Relaxed structures: Fm-3m Pd(100) on P4/mmm PdHg(111)

10 cells of Pd(100) on 4 of PdHg(111), with [021] along [1-10]; the film is strained by −0.1% and −1.7% in the plane and +1.5% along its normal. The learned potential PET-MAD placed the film on the substrate, for up to three pairs of terminations. DFT then relaxed up to 6 Å on each side of the interface, with the rest of the substrate held and the rest of the film rigid, and the same atoms of each slab alone.

The interface (Hg28Pd88), relaxed in r2SCAN+rVV10:
116
Lattice="-8.5698 0 0 0 -8.7086 0 0 0 38.4" pbc="T T F"
Hg -8.567 -8.036 7.36
Hg -4.282 -8.036 7.36
Hg -6.425 -3.681 7.36
Hg -2.14 -3.681 7.36
Pd -6.426 -6.607 8.475
Pd -2.141 -6.607 8.475
Pd -8.568 -2.253 8.475
Pd -4.283 -2.253 8.475
Hg -8.568 -4.982 9.218
Hg -4.283 -4.982 9.218
Hg -6.425 -0.628 9.218
Hg -2.14 -0.628 9.218
Pd -8.567 -7.739 10.243
Pd -4.282 -7.739 10.243
Pd -6.425 -3.385 10.243
Pd -2.14 -3.385 10.243
Hg -6.426 -6.083 11.188
Hg -2.142 -6.083 11.188
Hg -8.569 -1.729 11.188
Hg -4.284 -1.729 11.188
Pd -8.568 -4.465 12.09
Pd -4.283 -4.465 12.09
Pd -6.426 -0.111 12.09
Pd -2.141 -0.111 12.09
Hg -4.285 -7.196 13.012
Hg 0 -7.196 13.012
Hg -6.427 -2.842 13.012
Hg -2.143 -2.842 13.012
Pd -6.427 -5.546 13.945
Pd -2.143 -5.546 13.945
Pd -4.285 -1.192 13.945
Pd 0 -1.192 13.945
Hg -2.1 -8.297 14.834
Hg -6.484 -8.278 14.859
Hg -8.553 -3.929 14.937
Hg -4.289 -3.898 14.869
Pd -4.298 -6.635 15.723
Pd -2.104 -2.286 15.834
Pd -0.02 -6.658 15.905
Pd -6.475 -2.248 15.855
Hg -4.287 -0.674 16.646
Hg -6.311 -5.115 16.726
Hg -2.147 -4.955 16.762
Hg -0.113 -0.747 16.948
Pd -2.358 -7.591 17.409
Pd -4.283 -3.219 17.518
Pd -6.46 -7.933 17.554
Pd -8.29 -3.46 17.72
Hg -8.074 -6.163 18.867
Hg -2.026 -2.783 18.979
Hg -4.602 -6.696 19.079
Hg -6.553 -1.577 19.072
Pd -5.935 -4.283 19.275
Pd -3.789 -0.661 19.256
Pd -1.032 -8.616 19.379
Pd -2.082 -5.689 19.357
Pd -4.746 -2.432 21.139
Pd -5.598 -8.509 21.15
Pd -2.997 -7.609 21.232
Pd -3.919 -4.97 21.208
Pd -0.436 -6.787 21.343
Pd -6.483 -5.963 21.255
Pd -1.278 -4.108 21.307
Pd -7.359 -3.286 21.259
Pd -2.13 -1.512 21.331
Pd -8.082 -0.714 21.327
Pd -4.727 -6.768 23.204
Pd -2.183 -5.874 23.24
Pd -5.595 -4.162 23.215
Pd -3.053 -3.263 23.223
Pd -6.4 -1.566 23.239
Pd -3.892 -0.652 23.212
Pd -1.308 -8.502 23.27
Pd -7.271 -7.67 23.259
Pd -8.149 -5.044 23.254
Pd -0.436 -2.422 23.285
Pd -5.573 -8.514 25.218
Pd -3.024 -7.625 25.213
Pd -0.444 -6.771 25.221
Pd -6.433 -5.914 25.21
Pd -3.885 -5.019 25.208
Pd -1.311 -4.155 25.214
Pd -7.29 -3.304 25.224
Pd -4.729 -2.415 25.216
Pd -2.172 -1.535 25.216
Pd -8.144 -0.682 25.221
Pd -1.301 -8.512 27.177
Pd -7.3 -7.641 27.177
Pd -4.729 -6.771 27.177
Pd -2.158 -5.9 27.177
Pd -8.157 -5.029 27.177
Pd -5.586 -4.158 27.177
Pd -3.015 -3.287 27.177
Pd -0.444 -2.416 27.177
Pd -6.443 -1.546 27.177
Pd -3.872 -0.675 27.177
Pd -5.587 -8.514 29.137
Pd -3.016 -7.643 29.137
Pd -0.445 -6.772 29.137
Pd -6.444 -5.901 29.137
Pd -3.873 -5.03 29.137
Pd -1.302 -4.16 29.137
Pd -7.301 -3.289 29.137
Pd -4.73 -2.418 29.137
Pd -2.159 -1.547 29.137
Pd -8.158 -0.676 29.137
Pd -1.303 -8.514 31.084
Pd -7.302 -7.643 31.084
Pd -4.731 -6.772 31.084
Pd -2.16 -5.901 31.084
Pd -8.159 -5.03 31.084
Pd -5.588 -4.159 31.084
Pd -3.017 -3.289 31.084
Pd -0.446 -2.418 31.084
Pd -6.445 -1.547 31.084
Pd -3.874 -0.676 31.084

The strained slab of Fm-3m Pd(100) alone (Pd60), relaxed in r2SCAN+rVV10:
60
Lattice="-8.5698 0 0 0 -8.7086 0 0 0 23.04" pbc="T T F"
Pd -5.597 -8.537 6.635
Pd -3.026 -7.66 6.634
Pd -0.454 -6.79 6.634
Pd -6.45 -5.919 6.635
Pd -3.879 -5.05 6.633
Pd -1.308 -4.178 6.634
Pd -7.309 -3.305 6.637
Pd -4.736 -2.439 6.634
Pd -2.164 -1.562 6.634
Pd -8.163 -0.69 6.634
Pd -1.31 -8.531 8.582
Pd -7.309 -7.661 8.583
Pd -4.738 -6.793 8.582
Pd -2.167 -5.92 8.582
Pd -8.166 -5.048 8.583
Pd -5.593 -4.18 8.582
Pd -3.023 -3.307 8.581
Pd -0.453 -2.435 8.582
Pd -6.452 -1.567 8.584
Pd -3.881 -0.698 8.581
Pd -5.595 -8.535 10.542
Pd -3.024 -7.663 10.542
Pd -0.454 -6.79 10.542
Pd -6.451 -5.921 10.543
Pd -3.879 -5.051 10.542
Pd -1.31 -4.177 10.543
Pd -7.308 -3.308 10.542
Pd -4.737 -2.439 10.543
Pd -2.167 -1.566 10.542
Pd -8.166 -0.695 10.543
Pd -1.309 -8.534 12.499
Pd -7.308 -7.663 12.499
Pd -4.737 -6.792 12.499
Pd -2.166 -5.921 12.499
Pd -8.165 -5.051 12.499
Pd -5.594 -4.18 12.499
Pd -3.023 -3.309 12.499
Pd -0.452 -2.438 12.499
Pd -6.451 -1.567 12.499
Pd -3.88 -0.696 12.499
Pd -5.595 -8.536 14.46
Pd -3.024 -7.665 14.46
Pd -0.453 -6.794 14.46
Pd -6.452 -5.923 14.46
Pd -3.881 -5.052 14.46
Pd -1.31 -4.181 14.46
Pd -7.309 -3.31 14.46
Pd -4.738 -2.439 14.46
Pd -2.167 -1.569 14.46
Pd -8.166 -0.698 14.46
Pd -1.311 -8.535 16.407
Pd -7.31 -7.665 16.407
Pd -4.739 -6.794 16.407
Pd -2.168 -5.923 16.407
Pd -8.167 -5.052 16.407
Pd -5.596 -4.181 16.407
Pd -3.025 -3.31 16.407
Pd -0.454 -2.439 16.407
Pd -6.453 -1.569 16.407
Pd -3.882 -0.698 16.407

The interface (Hg28Pd88), relaxed in r2SCAN+rVV10:
116
Lattice="-8.5698 0 0 0 -8.7086 0 0 0 38.4" pbc="T T F"
Pd -8.569 -5.551 7.476
Pd -4.284 -5.551 7.476
Pd -6.426 -1.197 7.476
Pd -2.141 -1.197 7.476
Hg -4.284 -8.234 7.905
Hg 0.001 -8.234 7.905
Hg -6.427 -3.88 7.905
Hg -2.142 -3.88 7.905
Pd -6.428 -6.676 9.032
Pd -2.143 -6.676 9.032
Pd -4.285 -2.322 9.032
Pd 0 -2.322 9.032
Hg -4.285 -4.982 10.05
Hg 0 -4.982 10.05
Hg -6.428 -0.628 10.05
Hg -2.143 -0.628 10.05
Pd -4.285 -7.734 10.931
Pd 0 -7.734 10.931
Pd -6.427 -3.38 10.931
Pd -2.142 -3.38 10.931
Hg -6.428 -6.122 11.838
Hg -2.143 -6.122 11.838
Hg -4.286 -1.768 11.838
Hg -0.001 -1.768 11.838
Pd -4.285 -4.492 12.784
Pd 0 -4.492 12.784
Pd -6.427 -0.138 12.784
Pd -2.143 -0.138 12.784
Hg -4.285 -7.196 13.717
Hg 0 -7.196 13.717
Hg -6.427 -2.842 13.717
Hg -2.143 -2.842 13.717
Pd -6.426 -5.54 14.589
Pd -2.117 -5.549 14.625
Pd -4.271 -1.191 14.591
Pd -0.026 -1.215 14.615
Hg -6.492 -8.246 15.583
Hg -4.265 -3.903 15.644
Hg -2.111 -8.316 15.673
Hg -0.023 -3.958 15.662
Pd -4.133 -6.565 16.421
Pd -6.494 -2.308 16.381
Pd -8.531 -6.696 16.512
Pd -2.188 -2.357 16.494
Hg -6.334 -5.118 17.346
Hg -4.552 -0.575 17.296
Hg -0.08 -0.918 17.515
Hg -1.982 -5.089 17.594
Pd -1.776 -7.719 18.521
Pd -4.193 -4.141 18.662
Pd -6.929 -8.249 18.967
Pd -0.44 -3.186 19.026
Hg -4.423 -7.063 19.113
Hg -6.252 -2.333 19.108
Hg -2.833 -1.672 19.086
Hg -8.203 -5.836 19.201
Pd -7.965 -1.36 21.035
Pd -5.338 -0.475 21.033
Pd -2.796 -8.355 21.062
Pd -0.276 -7.568 21.096
Pd -6.242 -6.572 21.117
Pd -7.111 -3.998 21.091
Pd -4.474 -3.07 21.138
Pd -3.646 -5.618 21.153
Pd -1.149 -4.858 21.181
Pd -1.863 -2.305 21.364
Pd -7.074 -8.361 23.073
Pd -4.525 -7.448 23.076
Pd -1.959 -6.626 23.1
Pd -7.957 -5.769 23.093
Pd -5.404 -4.833 23.097
Pd -6.226 -2.222 23.071
Pd -3.676 -1.326 23.121
Pd -1.067 -0.49 23.139
Pd -2.816 -3.998 23.191
Pd -0.165 -3.144 23.169
Pd -2.809 -8.328 25.09
Pd -0.222 -7.486 25.09
Pd -6.235 -6.605 25.069
Pd -3.678 -5.73 25.092
Pd -1.081 -4.881 25.096
Pd -7.074 -4.003 25.096
Pd -4.53 -3.095 25.087
Pd -1.936 -2.237 25.093
Pd -7.918 -1.377 25.093
Pd -5.373 -0.485 25.082
Pd -7.085 -8.343 27.05
Pd -4.514 -7.472 27.05
Pd -1.943 -6.601 27.05
Pd -7.942 -5.73 27.05
Pd -5.371 -4.859 27.05
Pd -2.8 -3.988 27.05
Pd -0.229 -3.118 27.05
Pd -6.228 -2.247 27.05
Pd -3.657 -1.376 27.05
Pd -1.086 -0.505 27.05
Pd -2.801 -8.344 29.011
Pd -0.23 -7.473 29.011
Pd -6.229 -6.603 29.011
Pd -3.658 -5.732 29.011
Pd -1.087 -4.861 29.011
Pd -7.086 -3.99 29.011
Pd -4.515 -3.119 29.011
Pd -1.944 -2.248 29.011
Pd -7.943 -1.377 29.011
Pd -5.372 -0.507 29.011
Pd -7.087 -8.344 30.958
Pd -4.516 -7.473 30.958
Pd -1.945 -6.602 30.958
Pd -7.944 -5.732 30.958
Pd -5.373 -4.861 30.958
Pd -2.802 -3.99 30.958
Pd -0.231 -3.119 30.958
Pd -6.23 -2.248 30.958
Pd -3.659 -1.377 30.958
Pd -1.088 -0.506 30.958
